Relaxed point defects in Pb3SnTe4 (P4/mmm)

Each is one defect in a periodic cell, named by the atoms that it adds and removes. Nearby atoms may have rearranged, and its site needn't be the most stable one. Unless it was free, the lattice is the bulk crystal's, which may come from another functional.

One interstitial Sn atom (Pb18Sn7Te24, charge +3, atomic moments summing to 0.6 μB), relaxed in r2SCAN+rVV10:
49
Lattice="-9.127 4.5635 0 -9.127 -9.127 0 4.5635 0 12.9044" pbc="T T T"
Pb -9.165 -0.065 0
Pb -18.179 -4.535 0.105
Pb -4.563 -0.042 0.129
Pb -6.843 -6.588 3.004
Pb -6.924 2.021 3.038
Pb -11.539 -2.336 3.131
Pb -11.454 -6.837 3.158
Te -13.813 -4.617 3.151
Te -9.178 -4.517 3.229
Te -4.514 -4.47 3.241
Pb -6.882 -2.294 3.197
Pb -2.219 -2.249 3.168
Te -9.226 -0.081 3.24
Te 0.068 0.063 3.208
Te -4.543 -0.018 3.272
Sn -15.899 -4.539 5.462
Te -11.331 -6.846 6.399
Te -6.829 -6.326 6.441
Sn -9.196 -4.474 6.403
Sn -4.573 -4.466 6.429
Te -6.811 -2.27 6.425
Te -2.143 -2.323 6.446
Te -11.513 -2.233 6.418
Te -6.844 1.791 6.426
Sn -4.566 -0.164 6.517
Sn -9.125 -0.085 6.465
Sn -13.222 -4.563 6.798
Sn -0.354 -0.064 6.809
Te -13.676 -4.556 9.615
Te -9.141 -4.554 9.554
Te -4.528 -4.532 9.578
Te -9.118 -0.005 9.589
Te -4.554 -0.009 9.597
Te 0.019 0.027 9.646
Pb -6.837 -6.772 9.677
Pb -6.857 -2.308 9.684
Pb -11.386 -2.231 9.689
Pb -6.838 2.232 9.689
Pb -2.283 2.263 9.724
Pb -2.283 -2.316 9.768
Te -6.847 -6.844 12.848
Te -2.26 -6.788 12.823
Pb -9.168 -4.601 12.827
Te -2.298 2.246 12.83
Pb -4.611 -4.56 12.86
Pb 0.048 -4.51 12.884
Te -6.878 -2.293 12.856
Te -2.276 -2.28 12.895
Te -6.792 2.313 12.853

One interstitial Sn atom (Pb18Sn7Te24, charge +1, atomic moments summing to 0.6 μB), relaxed in r2SCAN+rVV10:
49
Lattice="-9.127 4.5635 0 -9.127 -9.127 0 4.5635 0 12.9044" pbc="T T T"
Pb -0.059 -0.038 0.022
Pb -4.605 -0.039 0.097
Pb -6.829 -6.767 3.05
Te -13.66 -4.598 3.063
Te -0.049 -0.033 3.09
Pb -6.875 2.144 3.099
Pb -11.421 -6.871 3.186
Te -9.134 -4.578 3.223
Te -4.571 -4.579 3.23
Pb -11.46 -2.345 3.155
Pb -6.87 -2.324 3.214
Pb -2.244 -2.289 3.19
Te -9.144 -0.04 3.235
Te -4.562 -0.041 3.267
Sn -15.944 -4.516 5.479
Sn -9.168 -4.479 6.424
Sn -4.551 -4.47 6.42
Te -11.563 -2.259 6.415
Te -6.855 -2.293 6.42
Sn -9.145 -0.092 6.411
Te -2.26 2.237 6.448
Te -2.114 -2.298 6.453
Sn -4.58 -0.149 6.471
Te -6.864 1.793 6.53
Te -6.821 -6.337 6.575
Sn -13.286 -4.597 6.705
Sn -0.348 -0.024 6.751
Te -13.727 -4.59 9.566
Te -9.145 -4.562 9.551
Te -4.535 -4.543 9.612
Pb -11.425 -2.28 9.647
Te -9.152 -0.05 9.618
Te -4.551 -0.027 9.616
Pb -6.855 -6.791 9.698
Pb -6.862 -2.314 9.657
Pb -2.298 -2.331 9.714
Te 0.025 0.002 9.651
Pb -6.866 2.19 9.69
Pb -2.3 2.261 9.706
Pb -9.144 -4.598 12.837
Te -11.445 -2.307 12.842
Te -6.862 -6.85 12.897
Pb -4.604 -4.579 12.881
Te -6.87 -2.305 12.854
Te -2.288 -2.291 12.884
Pb -9.16 -0.029 12.871
Pb -4.609 -0.049 12.885
Te -6.884 2.238 12.896
Te -2.313 2.249 12.869

One interstitial Sn atom (Pb18Sn7Te24, charge -1, atomic moments summing to 0.5 μB), loosely relaxed in r2SCAN+rVV10:
49
Lattice="-9.127 4.5635 0 -9.127 -9.127 0 4.5635 0 12.9044" pbc="T T T"
Te -11.382 -6.856 0.073
Pb -4.576 -0.019 0.068
Pb -6.901 -6.871 3.042
Te -13.635 -4.653 3.047
Te -0.085 -0.112 3.057
Pb -11.431 -6.923 3.247
Te -4.613 -4.639 3.221
Pb -11.456 -2.346 3.169
Pb -6.884 -2.338 3.221
Pb -2.284 -2.313 3.16
Te -9.134 -0.052 3.221
Pb -6.878 2.214 3.185
Te -9.134 -4.609 3.28
Te -4.575 -0.063 3.283
Sn -6.677 -8.581 5.548
Sn -4.459 -4.333 6.295
Sn -9.26 -4.499 6.414
Te -6.896 -2.254 6.443
Te -2.073 -2.24 6.44
Te -11.543 -2.135 6.412
Sn -4.639 -0.141 6.438
Sn -9.061 0.006 6.356
Te -6.773 1.957 6.442
Te -2.144 2.104 6.459
Sn -13.234 -4.58 6.68
Sn -0.146 -0.032 6.729
Te -6.786 -6.072 6.809
Te -13.736 -4.558 9.571
Te -9.173 -4.536 9.596
Pb -11.433 -2.251 9.605
Pb -6.88 -2.311 9.63
Te -9.136 -0.017 9.599
Te -4.569 -0.006 9.636
Pb -6.878 2.245 9.612
Te -4.506 -4.496 9.668
Pb -2.295 -2.271 9.665
Te 0.04 0.043 9.73
Pb -2.312 2.278 9.696
Pb -6.871 -6.764 9.79
Pb -9.134 -4.62 12.836
Te -11.438 -2.36 12.77
Pb -9.163 -0.062 12.808
Pb -4.556 -4.58 12.861
Te -6.857 -2.321 12.871
Te -2.269 -2.297 12.902
Pb -4.602 -0.051 12.865
Te -6.892 2.209 12.87
Te -2.303 2.222 12.892
Pb -4.63 4.496 12.884

One interstitial Te atom (Pb18Sn6Te25, charge +2), loosely relaxed in r2SCAN+rVV10:
49
Lattice="-9.127 4.5635 0 -9.127 -9.127 0 4.5635 0 12.9044" pbc="T T T"
Te -6.849 2.273 0.016
Pb -4.604 -0.016 0.12
Pb -0.043 0.002 0.092
Pb -11.425 -6.82 3.094
Pb -6.824 -6.806 3.091
Te -13.633 -4.557 3.075
Pb -11.443 -2.322 3.087
Pb -2.259 -2.274 3.126
Te -0.056 0.021 3.129
Pb -6.869 2.279 3.145
Te -9.123 -4.559 3.206
Te -4.542 -4.55 3.216
Pb -6.872 -2.318 3.172
Te -9.114 -0.002 3.211
Te -4.554 0.004 3.252
Te -15.949 -4.623 5.972
Sn -4.477 -4.445 6.328
Sn -9.236 -0.115 6.265
Te -11.399 -6.828 6.419
Sn -9.135 -4.423 6.398
Te -11.523 -2.28 6.417
Te -6.818 -2.273 6.405
Te -2.127 -2.273 6.433
Sn -4.534 -0.153 6.39
Te -6.754 -6.289 6.468
Te -6.935 1.654 6.556
Sn -13.205 -4.57 6.832
Sn -0.454 0.033 6.834
Te -9.136 -4.532 9.532
Te -13.691 -4.56 9.607
Te -4.541 -4.536 9.578
Pb -6.853 -2.281 9.641
Te -9.135 -0.021 9.588
Te -4.52 0.006 9.583
Te 0.018 0.004 9.646
Pb -6.851 -6.73 9.662
Pb -2.309 -2.334 9.73
Pb -11.389 -2.228 9.717
Pb -6.852 2.188 9.707
Pb -2.268 2.297 9.793
Te -6.845 -6.834 12.836
Te -6.844 -2.279 12.828
Pb -9.142 -0.012 12.82
Pb -4.595 -0.027 12.829
Pb -9.115 -4.56 12.869
Pb -4.579 -4.564 12.859
Te -11.417 -2.284 12.873
Te -2.265 -2.269 12.869
Te -6.857 2.271 12.878

One interstitial Te atom (Pb18Sn6Te25, charge +4), loosely relaxed in r2SCAN+rVV10:
49
Lattice="-9.127 4.5635 0 -9.127 -9.127 0 4.5635 0 12.9044" pbc="T T T"
Pb -9.146 -0.025 0.002
Pb -0.012 0.019 0.123
Pb -4.602 -0.013 0.178
Pb -6.836 -6.788 3.043
Pb -11.449 -6.838 3.096
Te -13.686 -4.577 3.082
Pb -11.478 -2.34 3.059
Pb -2.236 -2.25 3.106
Pb -6.864 2.213 3.085
Te -9.161 -4.559 3.205
Te -4.557 -4.522 3.242
Pb -6.875 -2.3 3.152
Te -0.036 0.034 3.173
Te -9.169 -0.018 3.273
Te -4.573 -0.025 3.297
Te -15.917 -4.491 5.906
Sn -9.241 -4.41 6.325
Sn -4.548 -4.429 6.313
Te -2.145 -2.406 6.415
Te -6.876 -2.287 6.394
Te -11.548 -2.114 6.383
Sn -9.121 -0.097 6.369
Te -2.274 2.222 6.406
Te -6.873 -6.205 6.487
Sn -4.459 -0.117 6.496
Te -6.816 1.721 6.479
Sn -0.451 -0.067 6.837
Sn -13.144 -4.523 6.853
Te -9.14 -4.57 9.47
Te -4.516 -4.552 9.51
Te -9.111 -0.023 9.542
Te -13.674 -4.565 9.594
Te -4.539 -0.034 9.578
Te 0.03 -0.008 9.624
Pb -6.805 -6.752 9.709
Pb -6.817 -2.328 9.687
Pb -6.792 2.195 9.719
Pb -11.347 -2.259 9.752
Pb -2.253 -2.333 9.791
Pb -2.233 2.276 9.785
Te -6.882 -6.843 12.834
Pb -4.612 -4.57 12.829
Te -6.874 -2.27 12.817
Pb -9.125 0.013 12.839
Te -2.308 -6.828 12.859
Pb -9.135 -4.574 12.861
Te -2.297 -2.284 12.874
Te -6.863 2.279 12.854
Te -2.305 2.273 12.883

One interstitial Te atom (Pb18Sn6Te25, charge -2), relaxed in r2SCAN+rVV10:
49
Lattice="-9.127 4.5635 0 -9.127 -9.127 0 4.5635 0 12.9044" pbc="T T T"
Pb -9.079 -4.596 0.015
Pb -13.716 -0.075 0.045
Te -2.393 -2.386 0.055
Te -6.854 -2.284 0.078
Pb -9.082 0.008 0.071
Pb -4.543 0.002 0.275
Te -0.202 -0.007 2.572
Te -13.534 -4.533 2.92
Pb -6.774 -6.826 3.108
Pb -6.856 2.323 3.13
Pb -11.306 -6.867 3.194
Te -9.14 -4.54 3.236
Pb -11.36 -2.25 3.222
Pb -2.259 -2.233 3.246
Te -4.535 -4.513 3.307
Pb -6.813 -2.279 3.285
Te -9.126 0.027 3.383
Te -4.57 0.015 3.516
Te -16.324 -4.523 5.056
Sn -13.579 -4.796 6.257
Sn -9.036 -4.447 6.427
Te -11.729 -2.356 6.353
Te -2.146 2.121 6.389
Te -6.62 -6.158 6.527
Sn -4.39 -4.376 6.465
Te -6.857 -2.266 6.467
Te -1.806 -2.092 6.54
Sn -9.086 -0.094 6.504
Sn -4.472 -0.135 6.54
Te -6.773 1.694 6.673
Sn -0.008 0.168 7.109
Te -13.888 -4.604 9.231
Te -9.194 -4.52 9.509
Pb -11.498 -2.326 9.546
Pb -6.903 -6.809 9.6
Te -4.593 -4.524 9.688
Pb -6.858 -2.272 9.656
Pb -2.281 -2.284 9.724
Te -9.248 -0.073 9.74
Pb -6.933 2.203 9.679
Pb -2.308 2.287 9.66
Te -4.597 0.007 9.807
Te -0.093 0.014 10.173
Pb -4.628 4.492 12.518
Te -11.512 -2.382 12.723
Te -6.848 -6.815 12.823
Pb -9.034 -4.555 12.766
Te -2.293 2.317 12.813
Te -6.832 -2.268 12.854

One interstitial Te atom (Pb18Sn6Te25, charge -4), relaxed in r2SCAN+rVV10:
49
Lattice="-9.127 4.5635 0 -9.127 -9.127 0 4.5635 0 12.9044" pbc="T T T"
Te -2.462 -2.459 0.027
Te -11.496 -2.341 0.058
Te -6.93 -2.332 0.123
Pb -9.227 -0.103 0.086
Pb -4.682 -0.078 0.101
Te -6.914 2.177 0.154
Pb -13.908 -4.647 0.448
Pb -7.096 -5.494 1.94
Pb -9.99 -6.698 2.686
Te -15.136 -3.42 3.146
Pb -12.088 -2.574 3.176
Pb -2.377 -2.391 3.207
Pb -6.68 -1.993 3.328
Te -9.113 0.034 3.331
Pb -6.846 2.33 3.267
Te -12.733 -5.626 3.42
Te -4.337 0.032 3.405
Te -4.601 -4.364 3.577
Te -0.15 -0.366 3.576
Te -9.155 -3.934 3.788
Sn -13.656 -4.616 6.079
Te -11.541 -2.278 6.262
Sn -9.125 -0.001 6.337
Sn -4.461 0.032 6.428
Te -7.057 -6.798 6.461
Sn -4.545 -4.52 6.47
Sn -0.012 0.066 6.495
Te -6.885 2.2 6.521
Sn -9.055 -4.495 6.642
Te -2.341 -2.344 6.577
Te -6.821 -2.206 6.578
Te -2.246 2.286 6.646
Pb -11.452 -2.38 9.351
Pb -6.925 -6.844 9.543
Te -13.778 -4.685 9.625
Te -9.193 -0.101 9.63
Pb -6.91 2.261 9.649
Te -4.56 -4.641 9.697
Pb -6.876 -2.308 9.712
Pb -2.331 -2.282 9.712
Pb -2.292 2.323 9.708
Te -0.05 -0.072 9.818
Te -4.59 -0.045 9.77
Te -9.146 -4.607 9.961
Te -11.552 -2.625 12.328
Te -6.955 -7.006 12.791
Pb -4.829 -4.707 12.762
Pb -9.262 -0.167 12.785
Pb 4.423 -0.108 12.814

One interstitial Te atom (Pb18Sn6Te25, charge +3, atomic moments summing to 0.6 μB), loosely relaxed in r2SCAN+rVV10:
49
Lattice="-9.127 4.5635 0 -9.127 -9.127 0 4.5635 0 12.9044" pbc="T T T"
Pb -4.602 -0.016 0.15
Pb -0.03 0.013 0.114
Pb -11.44 -6.833 3.098
Pb -6.824 -6.8 3.07
Te -13.668 -4.571 3.072
Pb -11.461 -2.331 3.079
Pb -2.241 -2.263 3.112
Pb -6.865 2.243 3.127
Te -9.152 -4.563 3.199
Te -4.557 -4.532 3.216
Pb -6.877 -2.31 3.166
Te -9.149 -0.015 3.236
Te -0.055 0.026 3.155
Te -4.574 -0.014 3.271
Te -15.932 -4.506 5.929
Sn -4.49 -4.435 6.323
Sn -9.206 -4.42 6.352
Te -6.864 -2.292 6.395
Te -2.14 -2.332 6.415
Te -11.534 -2.192 6.397
Sn -9.158 -0.108 6.356
Te -2.281 2.235 6.405
Te -6.816 -6.215 6.483
Sn -4.505 -0.144 6.467
Te -6.861 1.718 6.496
Sn -13.166 -4.552 6.842
Sn -0.45 -0.023 6.84
Te -9.146 -4.553 9.491
Te -4.527 -4.546 9.542
Te -13.676 -4.559 9.607
Te -9.118 -0.024 9.56
Te -4.53 -0.025 9.577
Te 0.025 -0.006 9.629
Pb -6.829 -6.745 9.694
Pb -6.828 -2.313 9.667
Pb -11.349 -2.245 9.73
Pb -6.811 2.187 9.708
Pb -2.267 -2.339 9.764
Pb -2.235 2.276 9.786
Te -6.87 -6.838 12.837
Pb -4.597 -4.564 12.847
Te -6.87 -2.276 12.819
Pb -9.124 0.01 12.842
Te -2.3 -6.834 12.861
Pb -9.124 -4.571 12.862
Te -2.29 -2.277 12.868
Pb -4.591 -0.029 12.892
Te -6.861 2.28 12.853
Te -2.309 2.273 12.897

One interstitial Te atom (Pb18Sn6Te25, charge +1, atomic moments summing to 0.6 μB), loosely relaxed in r2SCAN+rVV10:
49
Lattice="-9.127 4.5635 0 -9.127 -9.127 0 4.5635 0 12.9044" pbc="T T T"
Te -6.837 2.279 0.012
Pb -4.596 -0.011 0.087
Pb -0.032 -0.005 0.083
Te -13.606 -4.528 3.037
Pb -11.419 -6.813 3.122
Pb -6.828 -6.831 3.121
Pb -11.422 -2.297 3.108
Pb -2.263 -2.276 3.144
Te -0.085 0.01 3.138
Te -9.125 -4.555 3.197
Te -4.567 -4.56 3.206
Pb -6.862 -2.307 3.176
Te -9.103 0.012 3.214
Pb -6.85 2.321 3.168
Te -4.56 0.011 3.262
Te -6.82 4.456 6.009
Sn -4.515 -4.459 6.325
Sn -9.206 -0.12 6.292
Te -11.422 -6.827 6.402
Sn -9.164 -4.417 6.394
Te -6.823 -2.285 6.401
Te -2.163 -2.345 6.43
Te -11.471 -2.197 6.4
Sn -4.5 -0.168 6.365
Te -6.84 -6.307 6.45
Te -6.852 1.636 6.563
Sn -13.186 -4.522 6.828
Sn -0.467 0.013 6.839
Te -9.144 -4.532 9.527
Pb -6.864 -6.753 9.635
Te -13.704 -4.556 9.643
Te -4.56 -4.544 9.577
Pb -6.854 -2.279 9.625
Te -9.139 -0.017 9.603
Te -4.524 0.003 9.612
Pb -2.311 -2.331 9.703
Pb -11.398 -2.234 9.689
Te 0.002 0.004 9.713
Pb -6.839 2.204 9.682
Pb -2.274 2.296 9.748
Te -6.842 -6.835 12.832
Te -6.836 -2.271 12.828
Pb -9.149 -0.015 12.83
Pb -4.573 -0.014 12.833
Pb -9.105 -4.556 12.863
Pb -4.569 -4.568 12.853
Te -11.417 -2.285 12.87
Te -2.272 -2.276 12.87
Te -6.858 2.263 12.881

One interstitial Te atom (Pb18Sn6Te25, charge -1, atomic moments summing to 0.6 μB), loosely relaxed in r2SCAN+rVV10:
49
Lattice="-9.127 4.5635 0 -9.127 -9.127 0 4.5635 0 12.9044" pbc="T T T"
Pb -9.076 -4.578 0.005
Pb -13.662 -0.037 0.019
Pb -9.088 -0.016 0.032
Te -6.788 -2.285 0.098
Pb -4.495 -0.014 0.147
Te -11.421 2.189 0.07
Te -0.345 0.035 2.569
Te -13.572 -4.469 3.029
Pb -6.733 2.14 3.045
Pb -11.406 -6.798 3.217
Pb -6.83 -6.828 3.209
Pb -11.381 -2.258 3.21
Pb -2.255 -2.319 3.227
Te -9.127 -4.552 3.264
Te -4.55 -4.574 3.323
Pb -6.823 -2.309 3.28
Te -4.497 -0.067 3.449
Te -9.039 0.026 3.365
Te 1.491 -0.216 4.902
Sn -13.88 -4.395 6.283
Te -11.51 -6.665 6.403
Sn -9.202 -4.517 6.414
Te -11.422 -2.375 6.402
Te -6.541 -6.416 6.521
Sn -4.476 -4.428 6.468
Te -6.717 -2.332 6.5
Sn -4.568 -0.157 6.514
Sn -9.081 -0.012 6.477
Te -1.937 -2.214 6.564
Te -6.695 1.776 6.712
Sn -0.383 0.27 6.958
Te -13.77 -4.593 9.335
Te -9.113 -4.544 9.555
Pb -11.474 -2.303 9.596
Pb -2.336 2.345 9.634
Pb -6.861 -6.768 9.658
Te -4.506 -4.54 9.69
Pb -6.848 -2.268 9.681
Te -9.149 -0.078 9.731
Pb -6.908 2.201 9.718
Pb -2.263 -2.279 9.76
Te -4.506 -0.016 9.763
Te 0.038 0.009 9.982
Pb -13.649 -4.579 12.519
Pb -9.048 -4.543 12.804
Te -11.416 -2.34 12.821
Te -2.24 2.281 12.812
Te -6.793 -6.816 12.855
Te -6.782 -2.285 12.889

One interstitial Te atom (Pb18Sn6Te25, charge -3, atomic moments summing to 0.5 μB), relaxed in r2SCAN+rVV10:
49
Lattice="-9.127 4.5635 0 -9.127 -9.127 0 4.5635 0 12.9044" pbc="T T T"
Pb -9.233 -0.115 0.049
Te -11.546 2.116 0.016
Te -11.49 -2.362 0.072
Te -6.917 -2.373 0.136
Pb -4.675 -0.079 0.072
Te -6.916 2.158 0.141
Pb -13.92 -4.645 0.406
Pb -7.073 -5.475 2.135
Pb -10.036 -6.703 2.703
Te -15.137 -3.49 3.214
Pb -12.1 -2.591 3.17
Pb -2.372 -2.371 3.187
Pb -6.864 2.282 3.249
Pb -6.671 -1.954 3.326
Te -9.115 0.043 3.338
Te -12.722 -5.628 3.378
Te -4.318 0.043 3.407
Te -0.149 -0.382 3.526
Te -4.6 -4.368 3.567
Te -9.16 -3.9 3.784
Sn -13.672 -4.606 6.034
Te -11.503 -2.274 6.286
Sn -9.135 0 6.316
Sn -4.468 0.032 6.424
Te -7.026 -6.798 6.495
Sn -4.592 -4.559 6.478
Sn -0.029 0.03 6.47
Te -6.873 2.217 6.51
Te -2.339 -2.342 6.567
Te -6.814 -2.214 6.585
Te -2.234 2.284 6.633
Sn -9.08 -4.519 6.656
Pb -11.486 -2.386 9.395
Pb -6.94 -6.849 9.571
Te -13.778 -4.679 9.61
Te -9.202 -0.087 9.648
Pb -6.919 2.255 9.627
Te -4.583 -4.626 9.724
Pb -6.89 -2.298 9.707
Pb -2.341 -2.274 9.699
Pb -2.298 2.309 9.688
Te -0.047 -0.075 9.81
Te -4.589 -0.042 9.78
Te -9.156 -4.594 9.953
Te -11.54 -2.536 12.411
Pb -9.233 -0.13 12.712
Pb -4.693 4.448 12.748
Te -6.932 -7.014 12.821
Pb -4.788 -4.673 12.762

Pb in place of one Te atom (Pb19Sn6Te23, charge +4), relaxed in r2SCAN+rVV10:
48
Lattice="-9.127 4.5635 0 -9.127 -9.127 0 4.5635 0 12.9044" pbc="T T T"
Te -11.377 -6.79 0.015
Pb -4.487 0.089 0.053
Pb -2.688 -2.718 2.914
Pb -6.503 2.172 3.022
Pb -7.089 -6.954 3.081
Pb -11.357 -6.721 3.198
Te -4.835 -4.848 3.239
Pb -6.887 -2.251 3.192
Pb -11.365 -2.227 3.15
Te -4.461 -0.045 3.247
Te -9.113 0.093 3.227
Te -13.561 -4.582 3.277
Te -9.088 -4.531 3.259
Pb -0.133 -1.294 4.639
Sn -13.67 -4.416 6.387
Te -11.483 -2.305 6.423
Te -6.841 -2.276 6.424
Te -2.368 -2.302 6.402
Te -6.938 2.204 6.358
Te -11.462 -6.764 6.476
Te -6.808 -6.742 6.457
Sn -4.512 -4.52 6.477
Sn -9.057 -4.373 6.451
Sn -9.023 -0.128 6.476
Sn -4.445 0.029 6.485
Sn 0.045 0.699 6.803
Te -9.119 -4.525 9.608
Te -4.531 -4.528 9.604
Pb -11.418 -2.273 9.62
Te -9.152 -0.017 9.579
Te -4.556 0.029 9.576
Te 0.001 0.068 9.554
Pb -6.882 2.253 9.564
Pb -6.803 -6.707 9.74
Te -13.742 -4.557 9.692
Pb -2.251 -2.252 9.685
Pb -6.809 -2.241 9.67
Pb -2.305 2.385 9.696
Pb -13.702 -4.537 12.756
Pb -9.073 -4.472 12.777
Te 2.237 -2.298 12.839
Pb -9.168 -0.035 12.754
Pb -4.496 0.038 12.816
Te -2.313 -6.858 12.887
Pb -4.513 -4.454 12.854
Te -6.824 -2.233 12.888
Te -2.248 -2.224 12.879
Te -2.251 2.326 12.868

Pb in place of one Te atom (Pb19Sn6Te23, charge -2), relaxed in r2SCAN+rVV10:
48
Lattice="-9.127 4.5635 0 -9.127 -9.127 0 4.5635 0 12.9044" pbc="T T T"
Te -11.477 -6.831 0.016
Pb -18.236 -4.553 0.004
Pb -13.66 -4.573 0.012
Pb -9.09 -4.578 0.019
Pb -13.675 -0.015 0.046
Pb -9.098 0.001 0.013
Pb -11.355 -6.866 3.228
Te -13.752 -4.585 3.231
Te -9.187 -4.556 3.226
Te -4.633 -4.569 3.209
Te -9.202 -0.009 3.222
Te -4.627 -0.006 3.247
Te -0.068 -0.028 3.191
Pb -11.366 -2.322 3.287
Pb -6.794 -2.306 3.267
Pb -2.247 -2.305 3.307
Pb -6.81 2.268 3.266
Pb -6.809 -6.875 3.423
Pb -6.895 -6.836 6.447
Te -11.518 -2.291 6.435
Te -2.468 -2.292 6.437
Te -7.01 -2.247 6.435
Te -7.008 2.295 6.438
Te -2.427 2.318 6.436
Sn -4.531 -4.725 6.49
Sn -8.914 -4.638 6.477
Sn -13.649 -4.436 6.464
Sn -9.042 0.029 6.48
Sn -4.41 0.038 6.454
Sn 0.169 0.141 6.452
Pb -6.788 -6.859 9.505
Te -13.735 -4.575 9.601
Te -9.182 -4.548 9.64
Te -4.615 -4.546 9.637
Pb -2.229 -2.279 9.63
Te -9.177 0.005 9.603
Te -4.617 0.008 9.629
Pb -2.23 2.288 9.629
Pb -11.369 -2.286 9.71
Pb -6.79 -2.293 9.665
Te -0.055 -0.002 9.655
Pb -6.808 2.287 9.666
Te -2.364 -6.846 12.849
Te -6.92 -2.279 12.887
Te -2.354 -2.269 12.876
Te 2.197 -2.281 12.886
Pb 0.041 0.019 12.89
Te -2.358 2.291 12.884

Pb in place of one Te atom (Pb19Sn6Te23, charge +3, atomic moments summing to 0.5 μB), relaxed in r2SCAN+rVV10:
48
Lattice="-9.127 4.5635 0 -9.127 -9.127 0 4.5635 0 12.9044" pbc="T T T"
Te -6.865 -6.851 0.007
Te -11.389 -6.797 0.01
Pb -4.49 0.068 0.06
Pb -2.648 -2.667 2.934
Pb -6.492 2.173 3.056
Pb -7.134 -7.09 3.163
Pb -11.344 -6.771 3.209
Te -4.852 -4.871 3.225
Pb -6.875 -2.297 3.203
Pb -11.359 -2.223 3.179
Te -9.089 0.07 3.224
Te -13.558 -4.58 3.263
Te -9.108 -4.578 3.257
Te -4.498 -0.078 3.266
Pb -0.177 -1.217 4.399
Sn -4.496 -4.469 6.428
Sn -13.648 -4.424 6.393
Sn -9.078 -4.386 6.438
Te -11.475 -2.281 6.434
Te -6.855 -2.264 6.424
Te -2.348 -2.277 6.389
Te -6.959 2.255 6.358
Te -11.462 -6.764 6.467
Te -6.816 -6.753 6.459
Sn -9.032 -0.048 6.465
Sn -4.496 0.058 6.497
Sn 0.061 0.629 6.766
Te -9.123 -4.522 9.61
Te -4.549 -4.534 9.598
Pb -11.414 -2.254 9.649
Te -9.142 -0.007 9.59
Te -4.551 0.026 9.595
Te 0.008 0.046 9.576
Pb -6.859 2.266 9.57
Pb -6.811 -6.718 9.733
Te -13.727 -4.547 9.684
Pb -2.266 -2.261 9.665
Pb -6.81 -2.235 9.679
Pb -2.294 2.378 9.686
Pb -4.553 -9.073 12.788
Pb -9.068 -4.468 12.797
Pb -4.506 -4.476 12.849
Te 2.256 -2.273 12.819
Pb -9.135 -0.009 12.805
Pb -4.502 0.045 12.84
Te -6.817 -2.235 12.895
Te -2.257 -2.227 12.869
Te -2.26 2.334 12.868

Pb in place of one Te atom (Pb19Sn6Te23, charge -1, atomic moments summing to 0.6 μB), relaxed in r2SCAN+rVV10:
48
Lattice="-9.127 4.5635 0 -9.127 -9.127 0 4.5635 0 12.9044" pbc="T T T"
Te -11.481 -6.838 0.013
Pb -18.228 -4.552 0.002
Pb -13.659 -4.573 0.018
Pb -9.092 -4.583 0.03
Pb -13.666 -0.019 0.046
Pb -9.099 0 0.016
Pb -4.523 0.017 -0.001
Pb -11.376 -6.866 3.221
Te -13.746 -4.574 3.242
Te -9.192 -4.559 3.223
Te -4.626 -4.564 3.227
Te -9.191 -0.001 3.233
Te -4.632 -0.011 3.249
Te -0.062 -0.021 3.225
Pb -6.813 2.275 3.24
Pb -11.371 -2.313 3.28
Pb -6.81 -2.31 3.251
Pb -2.254 -2.307 3.269
Pb -6.815 -6.873 3.395
Te -11.542 -2.26 6.43
Te -6.988 -2.282 6.438
Te -2.423 -2.264 6.436
Te -7.021 2.311 6.437
Te -2.42 2.266 6.438
Pb -6.855 -6.776 6.451
Sn -8.938 -4.595 6.478
Sn -4.466 -4.61 6.495
Sn -13.688 -4.512 6.465
Sn -9.057 -0.026 6.485
Sn -4.453 0.033 6.455
Sn 0.225 0.142 6.461
Pb -6.801 -6.875 9.545
Te -13.738 -4.575 9.594
Te -9.19 -4.557 9.625
Te -4.62 -4.555 9.6
Te -9.174 0.005 9.593
Te -4.625 -0.004 9.611
Te -0.063 -0.014 9.615
Pb -2.243 2.28 9.638
Pb -11.371 -2.293 9.715
Pb -6.797 -2.303 9.697
Pb -2.239 -2.291 9.668
Pb -6.804 2.282 9.686
Te -2.358 -6.839 12.848
Te -6.914 -2.273 12.885
Te -2.358 -2.274 12.872
Te 2.202 -2.275 12.885
Te -2.355 2.291 12.873

Sn in place of one Te atom (Pb18Sn7Te23, charge +4), loosely relaxed in r2SCAN+rVV10:
48
Lattice="-9.127 4.5635 0 -9.127 -9.127 0 4.5635 0 12.9044" pbc="T T T"
Te -6.901 -2.293 -0.001
Pb -4.59 -0.048 0.113
Pb -6.67 -6.621 2.904
Pb -11.638 -6.722 3.006
Pb -2.223 -2.352 3.12
Pb -11.361 -2.292 3.124
Te -13.756 -4.512 3.2
Te -4.479 -4.436 3.232
Pb -6.887 -2.326 3.221
Te -9.164 0.002 3.225
Pb -6.882 2.218 3.16
Te -9.178 -4.604 3.256
Te -4.693 0.055 3.252
Sn -9.08 -7.858 4.851
Sn -13.602 -4.491 6.242
Te -11.38 -6.775 6.376
Te -6.867 -6.766 6.402
Te -11.471 -2.298 6.382
Te -2.379 -2.323 6.437
Te -6.814 -2.234 6.426
Sn -8.991 -0.133 6.449
Sn -4.497 -4.65 6.489
Sn -9.032 -4.377 6.493
Sn -4.45 -0.078 6.545
Te -6.87 2.15 6.463
Sn -0.013 -0.739 6.855
Pb -6.898 -6.934 9.642
Te -4.643 -4.653 9.579
Te -13.699 -4.595 9.641
Te -9.14 -4.576 9.574
Pb -11.383 -2.309 9.573
Te -0.065 -0.123 9.597
Te -9.13 -0.034 9.569
Te -4.54 -0.049 9.579
Pb -2.25 2.249 9.646
Pb -6.823 -2.326 9.68
Pb -6.747 2.159 9.714
Pb -2.343 -2.464 9.78
Pb -13.653 -4.571 12.715
Pb -9.1 -4.554 12.74
Te -6.897 -6.852 12.841
Te -2.28 -6.804 12.811
Pb -9.063 0.017 12.784
Pb -4.589 -4.584 12.854
Te -6.869 -2.27 12.861
Te 2.257 -2.238 12.896
Pb -4.524 -0.016 12.888
Te -2.302 2.292 12.852
